Relaxed surfaces of Sc4AlSiTc2 (P4/mmm)

Miller indices refer to the conventional cell with roughly a = 4.6 Å, c = 6.5 Å. A slab's termination, or an adsorbate's site, needn't be the most stable one. Unless it was free, the lattice is the bulk crystal's, which may come from another functional.

A (100) slab (6 Al, 24 Sc, 6 Si and 12 Tc atoms), relaxed in r2SCAN with the first 16 atoms held:
48
Lattice="6.5329 0 0 0 9.243 0 0 0 26.4538" pbc="T T F"
Sc 1.659 0 12.072
Sc 4.873 0 12.072
Tc 0 2.311 12.072
Si 3.266 2.311 12.072
Sc 1.659 4.622 12.072
Sc 4.873 4.622 12.072
Tc 0 6.932 12.072
Si 3.266 6.932 12.072
Al 0 0 14.382
Tc 3.266 0 14.382
Sc 1.659 2.311 14.382
Sc 4.873 2.311 14.382
Al 0 4.622 14.382
Tc 3.266 4.622 14.382
Sc 1.659 6.932 14.382
Sc 4.873 6.932 14.382
Sc 4.983 0.751 7.091
Sc 1.55 5.373 7.091
Sc 1.598 0.049 7.34
Sc 4.935 4.67 7.34
Si 2.915 2.68 7.519
Si 3.618 7.301 7.519
Tc 0.458 2.939 7.702
Tc 6.075 7.561 7.702
Tc 2.995 4.601 9.313
Tc 3.538 9.222 9.313
Al 0.219 4.61 9.646
Al 6.314 9.232 9.646
Sc 4.862 2.494 9.719
Sc 1.671 7.116 9.719
Sc 1.633 2.187 9.883
Sc 4.9 6.809 9.883
Sc 1.689 0.212 16.603
Sc 4.843 4.834 16.603
Si 3.568 2.413 16.782
Sc 1.648 4.463 16.763
Si 2.965 7.035 16.782
Sc 4.884 9.085 16.763
Tc 6.178 2.334 17.016
Tc 0.355 6.956 17.016
Tc 3.659 3.916 18.74
Tc 2.874 8.538 18.74
Sc 1.725 2.225 19.02
Al 6.19 4.239 19.005
Sc 4.808 6.847 19.02
Al 0.343 8.861 19.005
Sc 4.771 1.598 19.34
Sc 1.762 6.219 19.34

A (101) slab (6 Al, 24 Sc, 6 Si and 12 Tc atoms), relaxed in r2SCAN with the first 20 atoms held:
48
Lattice="8.0023 0 0 0 9.243 0 0 0 26.2186" pbc="T T F"
Al 5.333 0 11.223
Si 1.332 2.311 11.223
Al 5.333 4.622 11.223
Si 1.332 6.932 11.223
Sc 2.644 0 12.151
Sc 6.688 2.311 12.181
Sc 2.644 4.622 12.151
Sc 6.688 6.932 12.181
Tc 8 0 13.109
Tc 3.999 2.311 13.109
Tc 8 4.622 13.109
Tc 3.999 6.932 13.109
Sc 1.309 2.311 14.037
Sc 1.309 6.932 14.037
Sc 5.354 0 14.068
Sc 5.354 4.622 14.068
Al 2.664 0 14.996
Si 6.665 2.311 14.996
Al 2.664 4.622 14.996
Si 6.665 6.932 14.996
Al 7.756 9.17 7.806
Si 4.285 6.425 7.912
Sc 5.681 4.092 8.254
Sc 1.455 6.833 8.345
Sc 4.92 9.158 8.264
Sc 1.367 2.396 8.387
Tc 6.48 6.991 9.104
Tc 2.971 4.722 9.297
Tc 6.799 2.088 9.381
Tc 2.506 9.221 9.386
Sc 3.97 2.291 10.201
Sc 0.063 4.637 10.193
Sc 3.95 6.971 10.428
Sc 0.036 9.212 10.405
Sc 4.047 2.349 15.791
Sc 7.962 4.59 15.814
Sc 7.934 0.016 16.025
Sc 4.028 6.913 16.017
Tc 5.492 4.6 16.832
Tc 1.199 6.709 16.838
Tc 5.027 0.101 16.922
Tc 1.518 2.369 17.114
Sc 6.631 7.017 17.831
Sc 6.542 2.212 17.874
Sc 3.077 4.536 17.955
Sc 2.316 8.714 17.965
Si 3.713 1.803 18.306
Al 0.241 4.548 18.413

A (111) slab (8 Al, 32 Sc, 8 Si and 16 Tc atoms), relaxed in r2SCAN:
64
Lattice="6.5358 0 0 0 14.6092 0 0 0 26.5905" pbc="T T F"
Al 0 0.137 7.47
Tc 3.268 14.351 7.851
Sc 1.618 12.334 8.091
Sc 4.918 12.334 8.091
Sc 1.634 4.818 8.237
Sc 4.902 4.818 8.237
Tc 0 2.935 8.983
Si 3.268 2.852 9.09
Tc 3.268 10.242 9.207
Si 0 10.277 9.156
Sc 1.693 8.076 9.514
Sc 4.843 8.076 9.514
Sc 1.619 0.717 9.677
Sc 4.917 0.717 9.677
Al 3.268 13.136 10.205
Al 0 5.843 10.317
Tc 3.268 5.766 10.276
Tc 0 13.053 10.359
Sc 1.582 3.603 11.146
Sc 4.953 3.603 11.146
Sc 1.676 10.953 11.182
Sc 4.86 10.953 11.182
Tc 0 8.767 11.734
Si 3.268 8.779 11.748
Si 0 1.39 11.945
Tc 3.268 1.462 11.885
Sc 1.624 6.644 12.543
Sc 4.911 6.644 12.543
Sc 1.643 13.862 12.538
Sc 4.893 13.862 12.538
Tc 0 4.421 13.241
Al 3.268 4.424 13.258
Al 0 11.641 13.333
Tc 3.268 11.645 13.35
Sc 1.644 9.422 14.048
Sc 4.892 9.422 14.048
Sc 1.625 2.204 14.052
Sc 4.911 2.204 14.052
Si 3.268 0.067 14.646
Tc 0 14.604 14.706
Si 0 7.287 14.843
Tc 3.268 7.299 14.856
Sc 1.592 5.113 15.408
Sc 4.943 5.113 15.408
Sc 1.685 12.463 15.444
Sc 4.85 12.463 15.444
Tc 3.268 3.012 16.232
Al 3.268 10.223 16.273
Tc 0 10.3 16.315
Al 0 2.929 16.386
Sc 1.649 0.74 16.914
Sc 4.887 0.74 16.914
Sc 1.575 7.99 17.077
Sc 4.961 7.99 17.077
Tc 0 5.824 17.383
Si 3.268 5.789 17.434
Si 0 13.214 17.501
Tc 3.268 13.131 17.608
Sc 1.634 11.248 18.353
Sc 4.902 11.248 18.353
Sc 1.65 3.732 18.5
Sc 4.886 3.732 18.5
Tc 0 1.715 18.739
Al 3.268 1.32 19.12
